Relaxed surfaces of HfO2 (P42/mnm)

Miller indices refer to the conventional cell with roughly a = 4.8 Å, c = 3.2 Å. A slab's termination, or an adsorbate's site, needn't be the most stable one. Unless it was free, the lattice is the bulk crystal's, which may come from another functional.

A (101) slab (10 Hf and 20 O atoms), relaxed in r2SCAN:
30
Lattice="4.8382 0 0 0 5.8119 0 0 0 27.3588" pbc="T T F"
O 3.816 0.153 7.578
O 3.441 3.059 7.578
Hf 4.655 1.719 8.395
Hf 2.602 4.625 8.395
O 1.479 0.579 9.116
O 0.94 3.485 9.116
O 3.897 1.883 10.226
O 3.36 4.789 10.226
Hf 2.354 0.684 10.979
Hf 0.065 3.59 10.979
O 1.48 2.352 11.818
O 0.939 5.258 11.818
O 3.345 0.76 12.856
O 3.912 3.666 12.856
Hf 2.419 2.447 13.679
Hf 0 5.353 13.679
O 0.926 1.228 14.503
O 1.493 4.134 14.503
O 3.358 2.542 15.541
O 3.899 5.448 15.541
Hf 4.773 1.304 16.38
Hf 2.484 4.21 16.38
O 1.478 0.105 17.133
O 0.941 3.011 17.133
O 3.898 1.41 18.243
O 3.359 4.316 18.243
Hf 2.236 0.269 18.964
Hf 0.183 3.175 18.964
O 1.397 1.835 19.781
O 1.022 4.741 19.781

A (211) slab (12 Hf and 24 O atoms), relaxed in r2SCAN:
36
Lattice="5.8119 0 0 2.2433 7.2218 0 0 0 25.0757" pbc="T T F"
O 1.929 2.191 7.323
Hf 1.09 0.522 8.083
O 5.11 1.452 8.072
O 2.056 5.899 8.25
O 4.872 6.465 8.234
Hf 2.156 3.86 8.315
O 6.294 3.989 9.291
Hf 6.18 6.109 9.607
O 3.444 3.571 9.728
Hf 5.089 2.286 9.827
O 1.074 1.157 9.975
O 3.924 0.753 10.497
O 4.631 5.923 11.068
O 1.742 5.581 11.416
Hf 2.229 0.681 11.709
O 5.066 3.133 11.791
Hf 3.424 4.383 11.774
O 2.176 2.734 12.194
O 0.526 0.735 12.882
O 3.448 0.336 13.285
Hf 7.333 6.307 13.302
Hf 6.285 2.788 13.367
O 3.204 5.109 13.66
O 6.127 4.767 14.008
O 4.59 2.716 14.579
O 1.629 2.312 15.101
Hf 3.425 1.183 15.248
O 7.314 7.119 15.348
Hf 4.577 4.581 15.469
O 4.464 6.702 15.784
O 5.885 4.225 16.842
O 2.89 4.792 16.826
Hf 2.789 6.831 16.761
O 3.404 2.016 17.004
Hf 1.612 2.946 16.993
O 0.773 1.278 17.752

A (311) slab (32 Hf and 64 O atoms), relaxed in r2SCAN:
96
Lattice="9.3967 0 0 -0.5677 11.61 0 0 0 26.0555" pbc="T T F"
O 7.308 0.749 7.146
O 1.617 0.828 7.287
O 3.108 7.177 7.425
O 6.432 8.238 7.716
Hf 9.157 0.334 7.759
Hf 4.963 6.93 8.171
Hf 5.736 0.764 8.368
O 4.808 4.998 8.542
O 0.007 7.752 8.594
O 4.329 10.709 8.595
O 4.271 2.135 8.758
Hf 2.22 1.842 8.909
Hf 1.936 7.692 8.938
O 8.696 10.464 9.026
O 0.067 1.737 9.058
Hf 7.644 8.437 9.247
O 8.965 4.377 9.4
O 4.058 7.787 9.643
O 6.861 1.059 9.94
O 2.318 3.651 9.87
O 6.636 6.839 9.92
O 2.064 9.503 9.889
Hf 8.065 2.834 10.129
Hf 4.394 3.928 10.109
Hf 4.161 9.639 10.319
O 2.293 0.638 10.436
O 6.255 9.76 10.462
O 6.421 3.907 10.568
O 1.916 6.501 10.575
Hf 0.49 10.504 10.81
Hf 0.808 4.814 10.897
O 8.855 8.845 11.219
O 4.502 5.497 11.468
O 4.327 11.308 11.514
O -0.134 3.068 11.628
Hf 6.589 5.741 11.605
O 9.025 0.121 11.74
O 8.676 5.962 11.723
Hf 6.4 11.373 11.71
O 4.348 2.574 11.88
O 4.012 8.449 12.114
Hf 3.349 0.833 12.324
Hf 3.029 6.598 12.453
O 1.6 10.663 12.593
O 1.936 4.867 12.705
O 7.098 1.614 12.776
O 6.719 7.445 12.821
Hf 8.786 7.671 12.854
Hf 9.156 1.679 13.201
O 1.826 1.905 13.235
O 1.447 7.736 13.28
O 6.609 4.483 13.351
O 6.377 10.297 13.463
Hf 5.516 2.752 13.602
Hf 5.196 8.517 13.731
O 4.533 0.902 13.941
O 4.197 6.776 14.175
O -0.131 3.388 14.332
O 8.917 9.229 14.315
Hf 1.578 9.587 14.346
O 8.68 6.282 14.428
Hf 1.957 3.609 14.45
O 3.65 9.652 14.542
O 4.044 3.853 14.588
O 9.087 0.505 14.837
Hf 7.738 4.536 15.158
Hf 7.488 10.456 15.245
O 6.629 2.849 15.48
O 2.124 5.443 15.487
O 6.253 8.712 15.62
O 1.722 11.201 15.593
Hf 3.816 11.321 15.737
Hf 4.151 5.422 15.947
Hf 0.48 6.516 15.926
O 1.909 2.511 16.135
O 1.684 8.291 16.116
O 6.227 5.7 16.185
O 5.914 11.457 16.166
O 4.487 1.563 16.413
O 8.976 4.973 16.655
Hf 0.901 0.913 16.808
O 8.478 7.614 16.998
O 8.679 10.497 17.03
Hf 6.61 1.658 17.118
Hf 6.326 7.509 17.147
O 4.274 7.215 17.298
O 8.538 1.598 17.462
O 3.738 4.353 17.514
O 3.648 10.251 17.461
Hf 2.809 8.586 17.688
Hf 3.582 2.42 17.884
O 2.113 1.112 18.34
Hf 8.785 9.017 18.296
O 5.437 2.173 18.631
O 6.928 8.522 18.768
O 1.237 8.601 18.909

A (201) slab (12 Hf and 24 O atoms), relaxed in r2SCAN:
36
Lattice="4.8382 0 0 0 8.0554 0 0 0 26.064" pbc="T T F"
O 3.59 1.022 7.42
O 0.643 4.254 7.756
Hf 4.784 2.46 8.079
O 3.433 6.181 8.48
Hf 2.648 7.916 8.76
O 1.423 1.642 9.027
Hf 0.044 5.224 9.4
O 3.866 3.332 9.56
O 1.002 7.053 9.781
O 3.484 0.626 10.379
Hf 2.387 2.452 10.741
O 1.503 4.286 10.784
O 3.934 5.888 11.318
Hf 0.078 7.667 11.566
O 0.979 1.497 11.855
O 3.361 3.135 12.399
Hf 2.462 5.026 12.478
O 1.509 6.859 12.782
O 3.928 0.369 13.282
Hf 0.042 2.201 13.586
O 0.942 4.093 13.665
O 3.398 5.73 14.209
Hf 2.497 7.616 14.499
O 1.515 1.339 14.746
O 3.922 2.942 15.28
Hf 4.806 4.775 15.323
O 1.065 6.601 15.685
O 3.421 0.174 16.283
O 1.447 3.896 16.504
Hf 2.463 2.003 16.664
O 3.842 5.586 17.037
Hf 0.229 7.367 17.304
O 1.014 1.047 17.584
Hf 2.365 4.768 17.985
O 3.062 2.974 18.308
O 1.171 6.206 18.644

A (301) slab (16 Hf and 32 O atoms), relaxed in r2SCAN:
48
Lattice="4.8382 0 0 0 10.8047 0 0 0 26.7805" pbc="T T F"
O 1.903 10.072 7.418
O 3.711 6.78 7.614
Hf 2.51 8.298 8.017
O 1.541 2.174 8.843
Hf 2.211 0.37 9.075
O 3.752 4.104 9.131
Hf 4.64 5.798 9.113
O 1.029 7.649 9.096
O 3.453 9.377 9.338
Hf 2.391 3.236 10.274
O 1.395 5.135 10.326
O 0.915 10.483 10.395
O 3.386 1.363 10.529
O 3.786 6.823 10.586
Hf 4.836 8.638 10.687
O 0.913 2.577 11.769
Hf 4.761 0.776 11.948
Hf 2.336 6.046 11.944
O 1.453 7.962 11.91
O 3.331 4.266 12.021
O 3.878 9.676 12.149
O 1.446 0.036 13.268
Hf 4.812 3.608 13.287
O 0.933 5.47 13.299
O 3.865 1.747 13.513
O 3.352 7.117 13.482
Hf 2.393 8.979 13.494
O 1.459 2.911 14.632
Hf 2.342 1.006 14.832
Hf 4.755 6.541 14.837
O 0.912 8.321 14.76
O 3.872 4.625 14.871
O 3.332 10.01 15.012
Hf 2.417 3.949 16.093
O 1.367 5.764 16.194
O 0.967 0.419 16.252
O 3.334 2.104 16.385
O 3.814 7.452 16.455
Hf 4.81 9.351 16.506
O 1.034 3.21 17.443
O 1.333 8.483 17.65
Hf 4.63 1.412 17.705
O 3.448 4.938 17.685
Hf 2.221 6.789 17.668
O 3.96 10.413 17.938
Hf 0.091 4.289 18.763
O 1.292 5.807 19.166
O 4.322 2.515 19.362
